Relaxed point defects in YGe (I41/amd)

Each is one defect in a periodic cell, named by the atoms that it adds and removes. Nearby atoms may have rearranged, and its site needn't be the most stable one. Unless it was free, the lattice is the bulk crystal's, which may come from another functional.

One Y vacancy (Ge36Y35, net moment 4.2 μB), relaxed in r2SCAN:
71
Lattice="12.3556 0 0 -6.1778 -6.1778 10.7713 0 -24.7112 21.5425" pbc="T T T"
Y 2.047 -1.002 1.518
Y 6.178 -1.036 1.497
Y 10.309 -1.002 1.518
Y 0 -3.108 3.912
Y 4.106 -3.09 3.893
Y 8.25 -3.09 3.893
Ge 0 -5.148 6.304
Ge 4.109 -5.148 6.294
Ge 8.246 -5.148 6.294
Y 2.049 -7.197 6.886
Y 6.178 -7.188 6.861
Y 10.306 -7.197 6.886
Y 0 -9.264 9.276
Y 4.131 -9.264 9.287
Y 8.224 -9.264 9.287
Ge -2.063 -7.211 9.869
Ge 2.063 -7.211 9.869
Ge 6.178 -7.179 9.853
Ge 2.077 -13.39 11.684
Ge 10.279 -13.39 11.684
Ge -2.077 -9.262 11.684
Ge 2.077 -9.262 11.684
Ge 6.178 -13.447 11.753
Ge 6.178 -9.205 11.753
Y 0 -11.326 12.241
Y 4.149 -11.326 12.233
Y 8.207 -11.326 12.233
Y -2.072 -13.384 14.664
Y 2.072 -13.384 14.664
Y 6.178 -13.366 14.683
Ge 0 -15.431 15.234
Ge -4.118 -11.326 15.235
Ge 0 -11.326 15.218
Ge 4.118 -11.326 15.235
Ge 4.139 -15.491 15.309
Ge 8.217 -15.491 15.309
Ge 6.178 -15.432 17.029
Ge -2.067 -15.42 17.069
Ge 2.067 -15.42 17.069
Y 0 -17.504 17.647
Y 4.13 -17.504 17.6
Y 8.226 -17.504 17.6
Y 6.178 -19.565 20.047
Y -2.046 -19.566 20.058
Y 2.046 -19.566 20.058
Ge 0 -21.651 20.625
Ge 4.115 -21.619 20.64
Ge 8.241 -21.619 20.64
Ge -4.115 -17.504 20.593
Ge 0 -17.504 20.56
Ge 4.115 -17.504 20.593
Ge 0 -23.682 22.336
Ge 4.118 -23.682 22.486
Ge 8.237 -23.682 22.486
Y 6.178 -21.616 23.039
Y -2.047 -21.65 23.06
Y 2.047 -21.65 23.06
Y -4.147 -23.682 25.453
Y 4.147 -23.682 25.453
Ge 6.178 -25.755 26.005
Ge -2.039 -25.694 26.081
Ge 2.039 -25.694 26.081
Ge -4.111 -25.766 27.841
Ge 0 -25.753 27.8
Ge 4.111 -25.766 27.841
Y -2.049 -27.81 28.428
Y 2.049 -27.81 28.428
Y 6.178 -27.819 28.403
Y -4.096 -29.859 30.803
Y 0 -29.859 30.846
Y 4.096 -29.859 30.803

One Ge vacancy (Ge35Y36, net moment 6.1 μB), relaxed in r2SCAN:
71
Lattice="12.3556 0 0 -6.1778 -6.1778 10.7713 0 -24.7112 21.5425" pbc="T T T"
Y 2.007 -1.055 1.494
Y 10.348 -1.055 1.494
Y 6.178 -1.009 1.478
Y 0 -3.1 3.891
Y 4.115 -3.083 3.896
Y 8.241 -3.083 3.896
Ge 0 -5.148 6.315
Ge 4.134 -5.148 6.312
Ge 8.221 -5.148 6.312
Y 2.064 -7.201 6.879
Y 6.178 -7.229 6.886
Y 10.291 -7.201 6.879
Y 0 -9.254 9.294
Y 4.131 -9.273 9.272
Y 8.225 -9.273 9.272
Ge -2.075 -7.202 9.86
Ge 2.075 -7.202 9.86
Ge 6.178 -7.23 9.922
Ge 2.065 -13.4 11.683
Ge 6.178 -13.361 11.655
Ge 10.291 -13.4 11.683
Ge -2.065 -9.252 11.683
Ge 2.065 -9.252 11.683
Ge 6.178 -9.291 11.655
Y 0 -11.326 12.259
Y 4.118 -11.326 12.258
Y 8.237 -11.326 12.258
Y -2.063 -13.391 14.668
Y 2.063 -13.391 14.668
Y 6.178 -13.374 14.662
Ge 0 -15.451 15.225
Ge 4.128 -15.441 15.242
Ge 8.228 -15.441 15.242
Ge -4.113 -11.326 15.247
Ge 0 -11.326 15.233
Ge 4.113 -11.326 15.247
Ge 2.06 -19.56 17.07
Ge 6.178 -19.576 17.091
Ge 10.296 -19.56 17.07
Ge -2.06 -15.447 17.07
Ge 2.06 -15.447 17.07
Ge 6.178 -15.431 17.091
Y 0 -17.504 17.629
Y 4.123 -17.504 17.646
Y 8.232 -17.504 17.646
Y -2.047 -19.557 20.043
Y 2.047 -19.557 20.043
Y 6.178 -19.575 20.065
Ge 4.103 -21.628 20.632
Ge 8.253 -21.628 20.632
Ge -4.119 -17.504 20.631
Ge 0 -17.504 20.583
Ge 4.119 -17.504 20.631
Ge 0 -21.6 20.694
Ge 4.048 -23.682 22.445
Ge 8.307 -23.682 22.445
Y -2.007 -21.597 23.036
Y 2.007 -21.597 23.036
Y 6.178 -21.643 23.021
Y -4.099 -23.682 25.432
Y 4.099 -23.682 25.432
Y 0 -23.682 25.497
Ge -2.05 -25.744 26.013
Ge 2.05 -25.744 26.013
Ge 6.178 -25.734 25.996
Y -2.064 -27.806 28.422
Y 2.064 -27.806 28.422
Y 6.178 -27.778 28.428
Y -4.189 -29.859 30.847
Y 0 -29.859 30.83
Y 4.189 -29.859 30.847
